Relaxed point defects in YVO4 (I41/a)

Each is one defect in a periodic cell, named by the atoms that it adds and removes. Nearby atoms may have rearranged, and its site needn't be the most stable one. Unless it was free, the lattice is the bulk crystal's, which may come from another functional.

Cd in place of one Y atom (CdO40V10Y9, charge +1), loosely relaxed in r2SCAN:
60
Lattice="7.5419 2.514 -5.6017 -2.514 7.5419 -5.6017 7.5419 2.514 5.6017" pbc="T T T"
O 4.959 9.731 -8.231
O 4.118 7.315 -7.843
Y 7.584 6.284 -7.063
V 4.729 8.508 -6.787
O 6.301 8.168 -6.236
O 1.285 8.038 -6.122
O 8.764 9.554 -6.1
O 3.648 9.587 -5.99
O 3.87 7.178 -5.254
O 6.329 5.657 -5.179
O -1.244 7.031 -5.17
O 8.757 7.024 -5.122
O 1.321 5.59 -5.019
O 11.32 10.645 -4.971
Cd 7.683 3.937 -4.371
V 5.05 6.299 -4.254
Y 2.548 3.785 -4.182
V -0.051 6.291 -4.199
V 10.039 6.28 -4.215
Y 2.44 8.818 -4.175
Y 7.508 8.768 -4.239
V 10.046 11.29 -4.058
O -0.791 5.01 -3.302
O 4.331 5.032 -3.324
O 9.369 4.997 -3.276
O 10.764 7.522 -3.273
O 5.738 7.57 -3.327
O 9.276 9.957 -3.328
O 0.56 7.567 -3.196
O 6.071 2.46 -3.011
O 3.54 2.437 -2.473
O 6.821 10.018 -2.35
O 1.824 4.972 -2.294
O 6.846 4.987 -2.268
O 11.872 5.012 -2.263
O 8.204 7.532 -2.33
O 3.216 7.568 -2.323
O 13.345 7.558 -2.329
V 2.614 1.244 -1.52
Y 10.123 3.862 -1.353
V 2.491 6.301 -1.4
V 7.526 6.264 -1.367
V 12.62 6.309 -1.38
Y 9.943 8.642 -1.374
Y 5.041 8.821 -1.398
Y 5.041 3.871 -1.345
O 1.429 2.084 -0.637
O 3.78 5.628 -0.465
O 8.892 5.616 -0.488
O 13.901 5.593 -0.494
O 6.239 7.026 -0.485
O 11.35 7.047 -0.446
O 8.817 3.057 0.428
O 3.812 3.077 0.492
O 11.428 4.53 0.527
O 6.312 4.56 0.506
V 7.568 3.771 1.397
Y 5.014 6.26 1.431
O 6.819 2.497 2.292
O 8.359 5.025 2.305

Cd in place of one Y atom (CdO112V28Y27, charge -1), relaxed in r2SCAN:
168
Lattice="0 -5.0279 -11.2035 -2.514 12.5698 -5.6017 12.5698 -2.514 5.6017" pbc="T T T"
V 0.002 6.291 -15.404
O -0.735 5 -14.503
O 1.776 5.005 -13.51
O -1.768 7.533 -13.484
Y 0.001 -1.276 -12.589
Y -0.006 3.775 -12.605
V 2.509 6.288 -12.606
O 3.794 0.524 -11.702
O 1.236 2 -11.701
O -1.239 5.536 -11.679
O 3.784 5.55 -11.698
O 1.232 7.021 -11.699
O 3.803 -1.992 -10.707
O 1.229 -0.514 -10.718
O -1.237 3.032 -10.706
O 3.79 3.036 -10.71
O 8.828 3.028 -10.716
O 1.233 4.508 -10.71
O 6.256 4.506 -10.705
O -1.236 8.066 -10.701
Cd 0.002 -3.772 -9.804
Y 5.019 -3.771 -9.803
V 2.51 -1.255 -9.807
Y 0.002 1.245 -9.806
Y 5.029 1.257 -9.803
Y 10.055 1.268 -9.803
V 2.512 3.773 -9.806
V 7.548 3.77 -9.805
Y -0.002 6.285 -9.807
Y 5.038 6.285 -9.805
O 3.256 -4.997 -8.893
O 1.802 -2.492 -8.864
O 6.809 -2.535 -8.899
O 3.25 0.031 -8.901
O 8.279 0.017 -8.897
O 1.777 2.498 -8.898
O 6.806 2.484 -8.9
O 8.256 5.008 -8.863
O 3.247 5.05 -8.899
O 1.776 7.52 -8.897
O -1.781 10.078 -8.889
O 5.768 -5.009 -7.908
O 4.305 -2.538 -7.902
O 9.321 -2.535 -7.911
O 0.731 0.041 -7.902
O 5.765 0.02 -7.909
O 10.792 0.02 -7.912
O -0.736 2.498 -7.911
O 4.291 2.496 -7.911
O 9.324 2.473 -7.902
O 0.735 5.051 -7.909
O 5.751 5.052 -7.901
O -0.735 7.514 -7.909
O 4.286 7.521 -7.908
O 0.736 10.073 -7.91
Y 2.494 -3.767 -7.018
Y 7.543 -3.771 -7
V 5.031 -1.258 -7
V 10.057 -1.257 -7.005
V 0.001 -1.248 -6.993
Y 2.514 1.253 -7.01
Y 7.543 1.261 -7.007
V 0.001 3.772 -7.004
V 5.026 3.772 -7
V 10.054 3.764 -6.993
Y 2.515 6.284 -7.004
Y 7.561 6.285 -7.019
V -0.001 8.795 -7.005
V 5.029 8.797 -7.004
O 11.302 -7.029 -6.122
O 8.756 -5.553 -6.105
O 1.28 -1.989 -6.083
O 6.31 -1.991 -6.092
O 11.337 -1.982 -6.104
O 3.751 -0.522 -6.096
O 8.779 -0.52 -6.098
O 1.28 3.038 -6.1
O 6.305 3.037 -6.094
O 3.746 4.507 -6.094
O 8.774 4.506 -6.084
O 1.279 8.061 -6.097
O 6.305 8.065 -6.096
O -1.281 9.52 -6.104
O 3.751 9.532 -6.096
O 6.302 -4.507 -5.108
O 11.293 -4.485 -5.143
O 3.749 -3.039 -5.109
O 8.768 -3.036 -5.106
O 1.283 0.526 -5.109
O 6.308 0.522 -5.11
O 3.754 1.991 -5.114
O 8.774 1.989 -5.103
O 1.278 5.549 -5.108
O 6.306 5.552 -5.11
O -1.277 7.017 -5.105
O 3.748 7.02 -5.11
O 8.777 7.021 -5.101
O 1.288 10.576 -5.107
O -1.237 12.025 -5.142
V 5.025 -3.771 -4.202
V 10.056 -3.777 -4.202
Y 2.511 -1.259 -4.202
Y 7.545 -1.26 -4.202
V 0.001 1.257 -4.205
V 5.03 1.257 -4.203
V 10.057 1.258 -4.2
Y 2.516 3.768 -4.201
Y 7.544 3.776 -4.203
V 0 6.282 -4.199
V 5.029 6.286 -4.205
V 10.055 6.289 -4.196
Y 2.51 8.8 -4.201
Y 7.542 8.801 -4.201
O 9.314 -5.057 -3.291
O 5.763 -2.494 -3.297
O 10.791 -2.485 -3.301
O 4.298 -0.024 -3.302
O 9.32 -0.019 -3.295
O 0.737 2.535 -3.302
O 5.771 2.534 -3.298
O 10.79 2.535 -3.291
O -0.732 5.005 -3.294
O 4.295 5.007 -3.298
O 9.322 5.008 -3.289
O 0.735 7.562 -3.295
O 5.761 7.563 -3.297
O 4.286 10.036 -3.299
O 11.825 -5.018 -2.282
O 8.276 -2.492 -2.306
O 1.782 -0.025 -2.32
O 6.809 -0.021 -2.306
O 3.267 2.535 -2.327
O 8.28 2.537 -2.307
O 1.781 5.008 -2.31
O 6.808 5.009 -2.308
O 3.249 7.563 -2.308
O 8.275 7.564 -2.306
O 6.791 10.036 -2.326
Y 5.026 -1.257 -1.4
Y 10.061 -1.262 -1.405
V 2.526 1.255 -1.413
V 7.547 1.257 -1.402
Y 5.026 3.768 -1.4
Y 10.056 3.772 -1.397
V 2.511 6.286 -1.401
V 7.543 6.287 -1.399
Y 5.03 8.804 -1.4
Y 10.056 8.82 -1.384
O 11.29 -3.021 -0.478
O 3.815 0.525 -0.504
O 8.825 0.522 -0.497
O 1.271 2.002 -0.522
O 6.272 1.993 -0.495
O 11.295 1.994 -0.494
O 8.819 5.545 -0.495
O 6.26 7.02 -0.498
O 8.818 -1.99 0.49
O 6.268 -0.522 0.491
O 11.295 -0.516 0.49
O 8.823 3.033 0.494
O 6.267 4.506 0.493
V 7.543 -1.256 1.4
Y 10.06 1.256 1.401
V 7.544 3.769 1.399
O 11.835 -2.532 2.303
O 8.276 0.026 2.301
O 10.79 0.024 3.282
V 10.047 -1.255 4.191
